Relaxed point defects in Sb4SiTe7 (P-3m1)

Each is one defect in a periodic cell, named by the atoms that it adds and removes. Nearby atoms may have rearranged, and its site needn't be the most stable one. Unless it was free, the lattice is the bulk crystal's, which may come from another functional.

Te in place of one Sb atom (Sb27Si7Te50, charge -3), relaxed in r2SCAN+rVV10:
84
Lattice="-8.4938 -7.3559 0 2.1235 -11.0338 0 -2.1235 -3.6779 24.0191" pbc="T T T"
Si -4.281 -7.294 0.037
Te -6.332 -13.519 1.529
Te -2.165 -13.529 1.526
Te -0.094 -9.897 1.463
Te -6.329 -6.157 1.525
Te -2.112 -6.124 1.541
Te -4.194 -9.823 1.574
Te -0.003 -2.526 1.551
Sb 0.016 -12.26 3.429
Sb -6.35 -8.561 3.512
Te -6.496 -15.955 3.593
Sb -4.196 -12.301 3.626
Sb -4.292 -4.828 3.62
Sb -2.028 -8.531 3.733
Sb 0.008 -4.982 3.798
Te -6.423 -18.266 5.185
Te -6.371 -11.018 5.328
Te -2.102 -10.99 5.263
Te -4.327 -7.375 5.275
Te -2.096 -3.614 5.271
Te -3.922 -14.517 5.506
Te -0.311 -7.19 5.753
Te -2.121 -6.124 8.188
Te -4.228 -17.15 8.332
Te -6.354 -13.485 8.295
Te -2.103 -13.476 8.305
Te -8.503 -9.766 8.328
Te -0.002 -9.81 8.334
Te -4.242 -9.801 8.35
Sb -6.387 -15.906 10.034
Sb -8.541 -12.227 10.007
Sb -4.256 -12.239 10.039
Sb -2.155 -8.504 10.047
Sb -4.248 -4.894 10.033
Sb -0.049 -12.216 10.067
Sb -6.405 -8.554 10.074
Te -6.395 -18.362 12.037
Te -8.499 -14.678 12.02
Te -4.266 -14.694 12.047
Te -6.405 -11.037 11.992
Te -2.15 -10.982 12.021
Te -4.292 -7.321 12.052
Te -2.171 -3.661 12.05
Sb -4.28 -17.15 13.974
Sb -6.358 -13.5 14.019
Sb -2.148 -13.475 13.993
Sb -8.531 -9.817 13.991
Sb -4.296 -9.804 14.042
Sb -0.025 -9.783 14.029
Sb -2.145 -6.101 14.007
Te -2.166 -15.909 15.715
Te -8.539 -12.241 15.726
Te -0.029 -12.237 15.716
Te -6.436 -8.55 15.712
Te -2.19 -8.565 15.727
Te -6.447 -15.89 15.772
Te -4.303 -12.205 15.777
Te -4.211 -14.791 18.632
Te -6.315 -18.456 18.685
Te -8.437 -14.769 18.688
Te -6.323 -11.081 18.664
Te -2.045 -11.118 18.662
Te -4.176 -7.439 18.675
Te -2.083 -3.739 18.66
Sb -8.443 -17.193 20.443
Sb -4.222 -17.185 20.376
Sb -6.34 -13.491 20.384
Sb -2.108 -13.482 20.407
Sb -8.468 -9.839 20.41
Sb -4.227 -9.832 20.423
Sb -2.083 -6.126 20.385
Te -8.488 -19.675 22.385
Te -6.354 -16.004 22.37
Te -2.094 -15.997 22.403
Te -8.452 -12.319 22.405
Te -4.204 -12.31 22.401
Te -6.34 -8.641 22.365
Te -2.095 -8.63 22.403
Si -6.413 -18.343 23.999
Si -8.38 -14.77 24.003
Si -4.17 -14.695 23.981
Si -2.138 -11.014 23.978
Si -4.202 -7.419 23.984
Si -2.129 -3.744 24.003
